Relaxed structures from a DFT study of N on O's site in amorphous InGaZnO4 (cooled at 270 K/ps)

They can include metastable forms and reference structures, such as a clean host or a free molecule. Learned potentials proposed many of the starting structures, and made any amorphous part.

A periodic cell (24 Ga, 24 In, 1 N, 95 O and 24 Zn atoms, net moment 1 μB), relaxed in r2SCAN:
168
Lattice="12.9055 0 0 0 12.9055 0 0 0 12.9055" pbc="T T T"
Zn 11.734 1.884 0.101
In 10.186 7.68 0.236
O 6.004 9.637 0.155
Ga 4.019 2.783 0.531
O 0.473 0.894 0.571
O 2.877 9.91 0.661
Zn 1.326 11.316 0.822
O 10.622 5.67 0.936
In 3.574 6.287 0.922
In 0.341 6.902 0.92
O 12.521 10.578 0.864
O 5.413 12.421 0.967
O 9.185 11.235 1.063
O 7.906 3.957 1.153
O 1.077 4.946 1.201
O 8.429 8.55 1.216
In 9.462 0.446 1.451
O 10.509 2.433 1.619
Zn 9.704 4.21 1.742
O 5.415 2.713 1.777
O 11.61 7.976 1.794
In 6.488 8.663 2.006
Ga 1.355 1.213 2.146
O 2.912 2.314 2.138
O 4.595 7.803 2.119
O 1.915 7.649 2.242
Ga 3.153 9.03 2.25
O 1.877 12.387 2.369
Ga 6.808 3.653 2.508
Zn 12.172 9.691 2.514
Zn 9.023 9.997 2.617
Zn 6.347 12.031 2.641
O 3.642 5.212 2.732
O 11.124 0.196 2.913
O 7.9 0.301 2.853
In 1.813 4.159 2.979
O 0.491 2.486 3.136
Zn 10.766 6.641 3.068
O 7.078 10.286 3.276
In 4.583 1.909 3.494
O 9.414 5.184 3.499
In 11.419 2.197 3.598
O 6.526 5.154 3.56
O 3.647 10.035 3.657
O 10.61 10.222 3.803
O 12.466 6.416 3.915
O 0.548 9.415 3.937
O 4.849 12.793 3.893
In 4.743 6.478 3.954
O 6.564 7.655 4.002
O 9.243 7.783 3.953
O 6.773 2.535 4.081
Ga 7.999 6.342 4.13
In 2.865 11.878 4.067
In 1.359 7.488 4.269
Ga 10.989 11.967 4.301
Ga 8.102 1.128 4.469
O 9.505 2.348 4.531
O 1.66 5.091 4.852
O 2.288 0.736 5.059
O 11.7 4.032 5.097
O 3.369 7.745 5.079
O 4.19 3.094 5.155
O 12.64 11.92 5.24
In 6.809 9.295 5.308
O 9.617 12.727 5.305
In 9.646 4.226 5.425
Ga 12.807 5.571 5.543
In 10.216 8.742 5.509
In 6.228 3.997 5.567
Ga 0.362 10.2 5.556
Ga 3.55 9.486 5.73
Zn 5.476 12.287 5.687
O 12.25 1.541 5.765
O 8.003 5.439 5.879
O 4.905 5.566 5.887
O 5.151 10.425 5.907
O 2.137 10.703 5.88
Ga 0.758 0.374 6.019
O 7.146 0.384 5.952
Zn 3.039 4.66 6.122
O 8.592 9.953 6.165
Zn 3.329 1.842 6.341
O 0.585 7.315 6.267
Zn 10.487 1.027 6.599
O 10.491 6.881 6.573
O 11.863 9.6 6.609
Ga 12.115 3.13 6.794
O 6.498 8.034 6.998
In 8.627 11.836 6.966
O 4.635 0.476 7.18
O 10.193 2.968 7.168
O 0.014 4.729 7.245
O 6.661 2.967 7.283
In 4.767 7.008 7.426
Zn 8.776 6.415 7.523
O 2.422 3.022 7.573
O 3.406 8.741 7.637
O 1.543 0.351 7.726
Ga 6.421 1.179 7.742
Zn 11.905 7.643 7.69
O 3.045 5.874 7.761
Zn 1.845 7.419 7.754
O 10.535 12.306 7.849
Zn 11.432 10.522 8.341
Ga 3.285 12.809 8.337
O 12.471 2.27 8.403
O 7.354 12.576 8.402
O 8.593 7.913 8.689
Ga 1.407 2.056 8.914
Zn 3.069 4.379 8.925
O 8.391 4.878 8.895
Ga 6.919 8.563 8.871
O 5.998 10.263 8.916
O 0.434 6.931 9.012
Zn 6.658 3.715 9.145
Ga 0.124 5.119 9.058
Ga 4.243 9.589 9.141
O 3.161 11.171 9.086
O 11.305 8.789 9.216
In 10.011 3.392 9.263
O 5.281 7.71 9.42
In 11.679 0.512 9.457
O 6.254 1.751 9.542
O 3.215 1.249 9.617
O 12.472 11.516 9.61
O 11.351 4.924 9.711
O 9.887 1.42 9.836
O 4.64 3.954 9.863
Ga 6.737 11.674 9.895
O 1.43 4.132 9.976
Zn 9.678 8.371 10.217
In 1.426 11.157 10.284
N 0.605 1.093 10.432
Ga 4.65 2.113 10.36
Zn 12.639 8.093 10.51
Ga 8.398 5.391 10.717
O 1.248 9.219 10.719
O 7.29 8.791 10.864
O 8.22 11.594 10.966
O 6.872 4.473 11.143
O 4.134 9.447 11.06
O 5.518 12.286 11.162
Zn 9.125 0.385 11.253
O 9.418 3.878 11.345
Zn 5.079 5.128 11.419
O 9.419 6.715 11.353
Ga 5.639 8.326 11.514
In 11.156 5.051 11.86
Zn 2.529 8.582 11.932
O 10.117 9.444 11.925
Ga 1.578 0.86 11.999
O 12.117 6.993 12.018
O 2.307 12.035 12.031
O 5.191 2.028 12.129
O 12.453 3.44 12.112
In 1.529 4.163 12.163
O 2.59 2.321 12.264
Zn 7.819 3.123 12.339
O 5.111 6.812 12.342
In 8.12 10.065 12.432
O 10.662 0.214 12.522
Ga 6.191 0.521 12.537
O 2.067 6.85 12.492
In 4.389 11.069 12.559
O 7.908 1.171 12.659
O 3.719 4.491 12.738
Zn 10.95 11.121 12.857

A periodic cell (24 Ga, 24 In, 1 N, 95 O and 24 Zn atoms, net moment 1 μB), relaxed in HSE06:
168
Lattice="12.9055 0 0 0 12.9055 0 0 0 12.9055" pbc="T T T"
Zn 11.73 1.886 0.122
In 10.181 7.666 0.24
O 6.013 9.636 0.16
Ga 4.011 2.792 0.534
O 0.481 0.896 0.566
O 2.898 9.944 0.67
Zn 1.323 11.341 0.825
O 10.587 5.669 0.923
In 3.593 6.292 0.914
In 0.362 6.919 0.908
O 12.522 10.59 0.885
O 5.423 12.413 0.953
O 9.166 11.241 1.062
O 7.892 3.947 1.163
O 1.082 4.965 1.186
O 8.427 8.548 1.219
In 9.462 0.444 1.462
O 10.497 2.427 1.642
Zn 9.689 4.208 1.746
O 5.396 2.727 1.793
O 11.619 7.955 1.781
In 6.498 8.663 2.007
Ga 1.355 1.234 2.14
O 4.606 7.815 2.114
O 2.906 2.335 2.151
O 1.903 7.687 2.247
Ga 3.163 9.036 2.244
O 1.874 12.412 2.377
Ga 6.796 3.659 2.515
Zn 12.16 9.674 2.514
Zn 9.008 10.008 2.613
Zn 6.349 12.04 2.634
O 3.623 5.249 2.73
O 11.111 0.197 2.926
O 7.906 0.308 2.858
In 1.796 4.181 2.961
O 0.473 2.506 3.107
Zn 10.79 6.622 3.076
O 7.065 10.281 3.272
In 4.572 1.924 3.501
O 9.419 5.168 3.511
In 11.42 2.187 3.6
O 6.528 5.16 3.563
O 3.62 10.048 3.653
O 10.592 10.226 3.806
O 12.511 6.361 3.886
In 4.751 6.487 3.945
O 4.841 12.814 3.89
O 6.578 7.654 3.999
O 9.267 7.758 3.965
O 0.509 9.402 3.957
O 6.78 2.548 4.085
Ga 8.013 6.334 4.136
In 2.867 11.891 4.054
In 1.346 7.501 4.255
Ga 10.978 11.964 4.306
Ga 8.101 1.133 4.471
O 9.518 2.332 4.553
O 1.674 5.029 4.856
O 3.362 7.751 5.049
O 2.288 0.737 5.05
O 11.696 4.033 5.114
O 4.211 3.081 5.172
In 6.8 9.289 5.307
O 12.626 11.923 5.251
O 9.614 12.721 5.313
In 9.65 4.208 5.423
Ga 12.848 5.541 5.533
In 10.195 8.757 5.513
In 6.234 3.999 5.57
Ga 0.352 10.208 5.559
Ga 3.541 9.49 5.709
Zn 5.477 12.289 5.679
O 12.259 1.546 5.755
O 7.15 0.382 5.949
O 8.017 5.416 5.875
O 4.923 5.577 5.872
O 5.146 10.421 5.876
O 2.129 10.705 5.859
Ga 0.761 0.374 6.002
Zn 3.069 4.656 6.113
O 0.589 7.285 6.238
O 8.573 9.963 6.157
Zn 3.331 1.833 6.349
Zn 10.5 1.023 6.593
O 10.467 6.926 6.584
O 11.859 9.597 6.607
Ga 12.113 3.131 6.799
O 6.486 8.04 6.991
In 8.624 11.84 6.962
O 4.641 0.465 7.182
O 10.204 2.966 7.183
O 6.649 2.963 7.279
O 0.015 4.722 7.257
In 4.762 7.019 7.406
Zn 8.781 6.408 7.528
O 2.438 3.005 7.605
O 3.403 8.737 7.616
O 1.584 0.339 7.696
Ga 6.421 1.176 7.74
Zn 1.846 7.388 7.724
Zn 11.894 7.661 7.685
O 3.069 5.861 7.75
O 10.513 12.309 7.858
Zn 11.434 10.528 8.345
Ga 3.312 12.779 8.341
O 12.5 2.228 8.372
O 7.348 12.568 8.394
O 8.562 7.889 8.707
Ga 1.427 1.984 8.861
Zn 3.048 4.383 8.948
O 8.401 4.859 8.9
Ga 6.903 8.56 8.871
O 6 10.26 8.914
O 0.416 6.951 8.984
Zn 6.651 3.709 9.145
Ga 0.117 5.138 9.065
Ga 4.252 9.565 9.135
O 3.159 11.144 9.077
O 11.289 8.803 9.229
In 10.009 3.389 9.271
In 11.69 0.516 9.441
O 5.258 7.724 9.397
O 6.248 1.748 9.535
O 12.53 11.553 9.541
O 3.229 1.212 9.621
O 11.354 4.9 9.722
O 9.925 1.427 9.863
O 4.634 3.943 9.867
Ga 6.747 11.664 9.892
O 1.43 4.234 10.025
Zn 9.666 8.362 10.22
In 1.439 11.144 10.279
N 0.614 1.107 10.419
Ga 4.649 2.108 10.355
Zn 12.633 8.092 10.509
Ga 8.407 5.384 10.714
O 1.219 9.237 10.764
O 7.275 8.799 10.865
O 8.222 11.585 10.968
O 6.879 4.476 11.136
O 4.142 9.451 11.062
O 5.529 12.273 11.161
Zn 9.132 0.379 11.266
O 9.422 3.882 11.346
Zn 5.085 5.117 11.427
O 9.412 6.712 11.356
Ga 5.64 8.338 11.536
In 11.157 5.047 11.868
Zn 2.531 8.62 11.949
O 10.108 9.431 11.949
Ga 1.579 0.868 11.993
O 12.126 6.972 12.019
O 2.291 12.042 12.012
O 5.163 2.011 12.131
O 12.442 3.449 12.141
In 1.513 4.158 12.17
O 2.572 2.333 12.284
Zn 7.826 3.13 12.344
O 5.12 6.813 12.339
In 8.124 10.058 12.431
Ga 6.188 0.521 12.526
O 2.091 6.894 12.525
O 10.65 0.212 12.552
O 7.896 1.174 12.647
In 4.406 11.068 12.556
O 3.718 4.495 12.745
Zn 10.942 11.115 12.887

A periodic cell (24 Ga, 24 In, 1 N, 95 O and 24 Zn atoms, charge -1), relaxed in r2SCAN:
168
Lattice="12.9055 0 0 0 12.9055 0 0 0 12.9055" pbc="T T T"
Zn 11.765 1.954 0.118
O 6.008 9.616 0.118
In 10.186 7.683 0.252
O 0.491 0.933 0.523
Ga 4.014 2.79 0.494
O 2.891 9.87 0.641
O 12.51 10.623 0.774
Zn 1.349 11.307 0.799
O 10.629 5.674 0.924
In 3.608 6.29 0.887
In 0.359 6.936 0.903
O 9.138 11.289 0.995
O 5.437 12.392 0.961
O 7.931 3.93 1.157
O 1.089 4.974 1.173
O 8.455 8.586 1.222
In 9.54 0.41 1.39
O 10.522 2.416 1.595
O 5.399 2.722 1.766
Zn 9.725 4.209 1.757
O 11.627 8 1.794
In 6.509 8.685 1.986
Ga 1.345 1.203 2.121
O 2.902 2.312 2.108
O 4.626 7.793 2.107
O 1.922 7.655 2.24
Ga 3.179 9.008 2.225
Zn 12.127 9.778 2.445
O 1.827 12.37 2.388
Ga 6.817 3.628 2.499
Zn 9.02 10.112 2.57
Zn 6.406 12.068 2.622
O 3.649 5.22 2.719
O 11.146 0.207 2.913
O 8.002 0.268 2.88
In 1.801 4.169 2.944
O 0.479 2.485 3.104
Zn 10.807 6.673 3.095
O 7.08 10.299 3.269
In 4.56 1.921 3.494
O 9.468 5.201 3.5
In 11.419 2.198 3.625
O 6.566 5.14 3.55
O 3.663 10.016 3.631
O 10.58 10.282 3.789
O 12.522 6.338 3.878
In 4.779 6.488 3.928
O 0.447 9.411 3.929
O 4.87 12.801 3.861
O 6.604 7.654 3.982
O 9.286 7.78 3.981
In 2.898 11.86 4.038
O 6.751 2.502 4.065
Ga 8.043 6.341 4.13
In 1.329 7.523 4.241
Ga 10.986 12.01 4.328
O 9.476 2.44 4.413
Ga 8.161 1.143 4.477
O 1.682 5.016 4.847
O 2.343 0.748 4.998
O 3.354 7.723 5.046
O 11.75 4.001 5.129
O 4.201 3.103 5.185
O 12.663 11.917 5.206
In 6.818 9.29 5.305
In 9.705 4.231 5.442
O 9.734 12.848 5.421
In 6.281 3.99 5.548
Ga 12.86 5.527 5.541
In 10.234 8.781 5.523
Ga 0.344 10.191 5.567
Zn 5.51 12.287 5.647
Ga 3.574 9.444 5.713
O 12.302 1.535 5.816
O 2.147 10.641 5.845
Ga 0.806 0.36 5.934
O 7.185 0.374 5.933
O 8.041 5.428 5.876
O 4.988 5.593 5.865
O 5.147 10.424 5.886
Zn 3.146 4.728 6.012
O 8.595 9.988 6.127
O 0.615 7.276 6.239
Zn 3.31 1.862 6.362
O 10.526 6.888 6.559
O 11.871 9.614 6.663
Zn 10.711 0.918 6.921
Ga 12.169 3.107 6.871
O 6.477 8.042 6.99
In 8.669 11.852 6.97
O 4.647 0.464 7.137
O 10.235 2.954 7.167
O 6.664 2.945 7.265
O 0.032 4.725 7.284
Zn 8.835 6.408 7.525
In 4.835 6.908 7.527
O 1.571 0.185 7.622
O 2.257 2.851 7.634
Ga 6.429 1.153 7.729
O 3.08 5.769 7.717
Zn 1.897 7.341 7.71
Zn 11.94 7.691 7.661
O 3.467 8.661 7.675
O 10.525 12.192 8.008
Ga 3.326 12.758 8.306
O 7.272 12.482 8.352
O 12.393 2.158 8.496
O 8.631 7.951 8.629
Zn 11.273 10.522 8.639
Ga 1.306 1.713 8.848
Zn 2.978 4.219 8.872
O 8.406 4.875 8.879
Ga 6.921 8.495 8.864
O 5.922 10.166 8.927
O 0.47 7.001 8.984
Zn 6.667 3.705 9.118
Ga 0.13 5.192 9.085
Ga 4.122 9.677 9.129
O 3.044 11.171 9.097
In 10.047 3.389 9.246
O 11.297 8.726 9.237
O 6.303 1.735 9.53
O 5.519 7.361 9.489
O 3.291 1.188 9.575
O 11.339 4.969 9.693
O 9.782 1.408 9.752
O 4.624 3.927 9.797
Ga 6.713 11.585 9.867
In 11.591 0.49 10.042
O 1.449 4.355 10.053
Zn 9.647 8.318 10.221
N 0.761 0.617 10.33
Ga 4.676 2.098 10.322
In 1.23 11.381 10.342
O 11.938 11.325 10.361
Zn 12.691 8.145 10.507
Ga 8.386 5.357 10.706
O 1.236 9.384 10.668
O 7.321 8.812 10.839
O 8.226 11.566 10.894
O 4.157 9.344 10.992
O 6.864 4.428 11.12
O 5.53 12.238 11.146
Zn 8.98 0.413 11.194
O 9.429 3.86 11.33
Zn 5.066 5.146 11.323
O 9.392 6.683 11.369
Ga 5.677 8.26 11.46
In 11.149 5.08 11.842
Zn 2.484 8.646 11.87
O 10.099 9.394 11.891
Ga 1.625 0.861 11.957
O 12.133 7.026 12.002
O 5.177 1.998 12.106
O 12.446 3.475 12.077
In 1.53 4.202 12.142
O 2.414 12.047 12.142
O 2.583 2.355 12.203
O 10.706 0.291 12.303
Zn 7.824 3.117 12.335
Zn 11.21 11.051 12.31
O 5.176 6.772 12.354
In 8.139 10.089 12.418
Ga 6.173 0.496 12.524
O 2.091 6.917 12.489
In 4.385 11.041 12.539
O 7.887 1.162 12.658
O 3.733 4.5 12.706

A periodic cell (24 Ga, 24 In, 1 N, 95 O and 24 Zn atoms, charge -1), relaxed in HSE06:
168
Lattice="12.9055 0 0 0 12.9055 0 0 0 12.9055" pbc="T T T"
O 6.02 9.619 0.111
Zn 11.794 1.985 0.181
In 10.184 7.667 0.25
O 0.52 0.944 0.521
Ga 4.022 2.808 0.501
O 2.915 9.893 0.653
O 12.523 10.627 0.784
Zn 1.361 11.322 0.815
O 10.603 5.667 0.899
In 3.628 6.304 0.877
In 0.381 6.948 0.888
O 5.443 12.392 0.947
O 9.137 11.307 0.968
O 7.924 3.914 1.163
O 1.09 4.985 1.153
O 8.458 8.592 1.212
In 9.545 0.414 1.396
O 10.519 2.412 1.617
O 5.388 2.737 1.783
Zn 9.714 4.209 1.76
O 11.637 7.975 1.776
In 6.52 8.683 1.97
Ga 1.354 1.223 2.126
O 2.903 2.334 2.128
O 4.638 7.808 2.103
O 1.914 7.68 2.243
Ga 3.185 9.011 2.225
Zn 12.107 9.762 2.438
O 1.827 12.394 2.4
Ga 6.815 3.63 2.507
Zn 9.003 10.141 2.551
Zn 6.4 12.077 2.616
O 3.633 5.259 2.711
O 11.136 0.211 2.923
O 8.004 0.273 2.873
In 1.791 4.187 2.924
O 0.459 2.502 3.078
Zn 10.833 6.651 3.103
O 7.063 10.294 3.246
In 4.562 1.933 3.501
O 9.478 5.184 3.508
In 11.42 2.186 3.64
O 6.57 5.143 3.551
O 3.63 10.029 3.631
O 10.56 10.294 3.775
O 12.565 6.286 3.852
In 4.788 6.495 3.917
O 0.425 9.403 3.924
O 4.851 12.817 3.861
O 6.619 7.649 3.966
O 9.312 7.75 3.978
In 2.889 11.872 4.037
O 6.759 2.511 4.067
Ga 8.059 6.328 4.13
In 1.312 7.536 4.226
Ga 10.967 12.013 4.333
O 9.482 2.433 4.416
Ga 8.168 1.137 4.475
O 1.691 4.929 4.85
O 2.324 0.736 5.014
O 3.348 7.726 5.018
O 11.743 3.989 5.148
O 4.22 3.084 5.199
O 12.641 11.915 5.216
In 6.792 9.278 5.287
In 9.707 4.208 5.441
O 9.716 12.855 5.415
In 6.284 3.991 5.546
Ga 12.899 5.486 5.528
In 10.208 8.786 5.515
Ga 0.323 10.191 5.551
Zn 5.49 12.29 5.647
Ga 3.555 9.448 5.686
O 12.296 1.521 5.844
O 4.999 5.6 5.847
O 2.125 10.634 5.827
Ga 0.796 0.344 5.948
O 7.173 0.37 5.919
O 8.054 5.403 5.867
O 5.135 10.418 5.855
Zn 3.17 4.723 5.999
O 8.561 9.983 6.086
O 0.627 7.233 6.205
Zn 3.301 1.852 6.368
O 10.502 6.921 6.568
O 11.861 9.58 6.622
Ga 12.157 3.096 6.888
In 8.628 11.839 6.928
Zn 10.717 0.883 6.966
O 6.456 8.049 6.976
O 4.639 0.456 7.148
O 10.236 2.944 7.182
O 6.649 2.94 7.256
O 0.038 4.706 7.29
Zn 8.84 6.399 7.526
In 4.822 6.925 7.505
O 1.582 0.175 7.628
Zn 11.925 7.726 7.646
Ga 6.418 1.151 7.724
O 2.28 2.832 7.675
O 3.097 5.762 7.704
Zn 1.892 7.32 7.686
O 3.455 8.662 7.662
O 10.441 12.132 7.961
O 7.252 12.474 8.332
Ga 3.332 12.752 8.33
O 12.402 2.147 8.51
O 8.599 7.934 8.634
Zn 11.211 10.562 8.716
Ga 1.304 1.692 8.837
Zn 2.977 4.23 8.889
O 8.422 4.853 8.88
Ga 6.901 8.495 8.855
O 5.915 10.166 8.924
O 0.444 7.018 8.951
Zn 6.672 3.701 9.111
Ga 0.126 5.206 9.079
Ga 4.12 9.664 9.123
O 3.035 11.157 9.098
O 11.28 8.755 9.247
In 10.057 3.378 9.25
O 6.314 1.737 9.524
O 5.483 7.39 9.466
O 3.318 1.165 9.602
O 11.348 4.945 9.701
O 9.841 1.399 9.771
O 4.631 3.922 9.802
Ga 6.715 11.582 9.857
O 1.461 4.439 10.077
In 11.642 0.562 10.202
Zn 9.63 8.301 10.217
N 0.801 0.623 10.345
Ga 4.695 2.099 10.322
In 1.238 11.391 10.352
O 11.941 11.381 10.388
Zn 12.685 8.148 10.497
Ga 8.406 5.341 10.7
O 1.209 9.41 10.699
O 7.312 8.813 10.833
O 8.226 11.553 10.883
O 4.158 9.353 10.992
O 6.88 4.432 11.117
O 5.546 12.23 11.148
Zn 8.986 0.396 11.191
O 9.444 3.854 11.326
Zn 5.082 5.14 11.333
O 9.393 6.675 11.366
Ga 5.674 8.272 11.459
In 11.159 5.077 11.841
Zn 2.483 8.685 11.882
O 10.097 9.378 11.903
Ga 1.669 0.863 11.967
O 12.146 7.009 11.998
O 5.172 1.995 12.112
O 12.454 3.477 12.079
In 1.531 4.201 12.143
O 2.428 12.047 12.146
O 2.587 2.374 12.228
O 10.718 0.32 12.319
Zn 7.836 3.119 12.336
O 5.188 6.781 12.35
Zn 11.22 11.027 12.323
In 8.145 10.082 12.406
Ga 6.175 0.497 12.515
O 2.115 6.957 12.514
In 4.402 11.044 12.539
O 7.886 1.159 12.639
O 3.74 4.512 12.713

A periodic cell (24 Ga, 24 In, 96 O and 24 Zn atoms), relaxed in r2SCAN:
168
Lattice="12.9055 0 0 0 12.9055 0 0 0 12.9055" pbc="T T T"
Zn 11.72 1.918 0.098
O 6.009 9.614 0.124
In 10.202 7.698 0.236
O 0.476 0.936 0.522
Ga 4.021 2.783 0.492
O 2.895 9.885 0.643
Zn 1.353 11.287 0.797
O 10.62 5.688 0.945
In 3.591 6.284 0.903
In 0.367 6.921 0.903
O 12.533 10.585 0.862
O 5.43 12.397 0.94
O 7.914 3.963 1.143
O 9.199 11.233 1.052
O 1.103 4.962 1.191
O 8.441 8.55 1.214
In 9.484 0.438 1.453
O 10.512 2.44 1.642
O 5.419 2.728 1.746
Zn 9.708 4.215 1.737
O 11.633 7.974 1.794
In 6.491 8.65 1.981
Ga 1.349 1.208 2.116
O 2.915 2.302 2.085
O 4.601 7.792 2.126
O 1.917 7.642 2.248
Ga 3.159 9.014 2.24
O 1.858 12.382 2.353
Ga 6.812 3.657 2.492
Zn 12.187 9.691 2.51
Zn 9.026 9.996 2.608
Zn 6.362 12.017 2.613
O 3.656 5.21 2.72
O 7.908 0.302 2.835
O 11.148 0.207 2.918
In 1.831 4.157 2.966
O 0.507 2.483 3.124
Zn 10.778 6.622 3.051
O 7.08 10.274 3.26
In 4.595 1.897 3.449
O 9.426 5.148 3.514
In 11.433 2.209 3.613
O 6.533 5.145 3.562
O 3.642 10.024 3.649
O 10.619 10.205 3.787
O 12.457 6.41 3.943
O 9.262 7.753 3.946
O 0.549 9.4 3.945
O 4.851 12.783 3.862
In 4.749 6.473 3.963
O 6.578 7.642 3.994
In 2.861 11.866 4.044
O 6.792 2.528 4.056
Ga 8.013 6.322 4.133
In 1.355 7.473 4.275
Ga 10.999 11.949 4.283
Ga 8.107 1.12 4.455
O 9.536 2.312 4.628
O 1.669 5.088 4.844
O 2.294 0.719 5.039
O 4.204 3.089 5.104
O 11.727 4.001 5.12
O 3.362 7.735 5.087
O 12.652 11.907 5.223
In 6.811 9.277 5.302
O 9.601 12.684 5.259
In 9.681 4.236 5.459
In 10.229 8.711 5.503
In 6.239 3.985 5.55
Ga 12.816 5.547 5.557
Ga 0.368 10.188 5.562
Ga 3.565 9.471 5.718
Zn 5.48 12.281 5.656
O 12.266 1.532 5.801
O 7.149 0.377 5.936
O 8.014 5.427 5.887
O 4.916 5.554 5.901
O 5.155 10.421 5.899
O 2.148 10.678 5.892
Ga 0.767 0.358 6.002
Zn 3.049 4.662 6.115
O 8.601 9.928 6.141
Zn 3.338 1.849 6.292
O 0.595 7.296 6.292
Zn 10.44 1.051 6.52
O 10.519 6.833 6.563
O 11.858 9.592 6.604
Ga 12.152 3.095 6.85
In 8.632 11.815 6.939
O 6.479 8.035 6.996
O 4.639 0.477 7.15
O 10.244 2.972 7.215
O 6.682 2.951 7.265
O 0.038 4.703 7.266
O 2.421 3.008 7.526
Zn 8.803 6.401 7.535
In 4.806 6.953 7.504
O 1.534 0.332 7.708
Ga 6.43 1.161 7.724
Zn 11.926 7.607 7.695
O 3.452 8.719 7.691
O 3.049 5.859 7.767
Zn 1.867 7.412 7.77
O 10.528 12.328 7.797
Zn 11.387 10.491 8.334
Ga 3.283 12.842 8.299
O 7.325 12.522 8.371
O 12.53 2.234 8.492
O 8.638 7.947 8.639
Ga 1.452 2.02 8.936
Zn 3.076 4.338 8.894
O 8.408 4.875 8.904
Ga 6.933 8.51 8.863
O 5.964 10.202 8.924
Zn 6.677 3.714 9.121
Ga 0.154 5.102 9.077
O 0.485 6.91 9.054
Ga 4.167 9.713 9.122
O 3.101 11.242 9.101
O 11.318 8.741 9.199
In 10.027 3.395 9.3
In 11.691 0.479 9.413
O 6.266 1.74 9.521
O 5.486 7.431 9.488
O 3.224 1.305 9.566
O 11.373 4.929 9.716
O 12.28 11.459 9.717
O 4.661 3.962 9.832
O 9.947 1.424 9.88
Ga 6.741 11.626 9.879
O 1.441 4.039 9.956
Zn 9.683 8.363 10.21
Ga 4.67 2.132 10.341
In 1.322 11.323 10.279
O 0.761 0.792 10.36
Zn 12.675 8.138 10.505
Ga 8.389 5.385 10.732
O 1.236 9.344 10.694
O 7.325 8.805 10.843
O 4.154 9.38 10.991
O 8.22 11.593 10.958
O 6.877 4.442 11.14
O 5.512 12.256 11.13
Zn 9.142 0.37 11.257
O 9.43 3.885 11.362
Zn 5.091 5.154 11.375
O 9.42 6.712 11.354
Ga 5.666 8.254 11.429
In 11.158 5.085 11.86
Zn 2.502 8.617 11.872
O 10.123 9.448 11.915
Ga 1.604 0.857 11.982
O 12.131 7.022 12.01
O 5.187 2.001 12.108
O 12.445 3.473 12.119
O 2.339 12.039 12.058
O 2.596 2.33 12.183
In 1.526 4.16 12.158
Zn 7.82 3.108 12.338
O 5.159 6.794 12.369
In 8.121 10.06 12.426
O 10.675 0.225 12.534
Ga 6.197 0.495 12.505
O 2.089 6.883 12.473
In 4.404 11.031 12.532
O 7.907 1.16 12.643
O 3.714 4.491 12.703
Zn 10.965 11.116 12.835
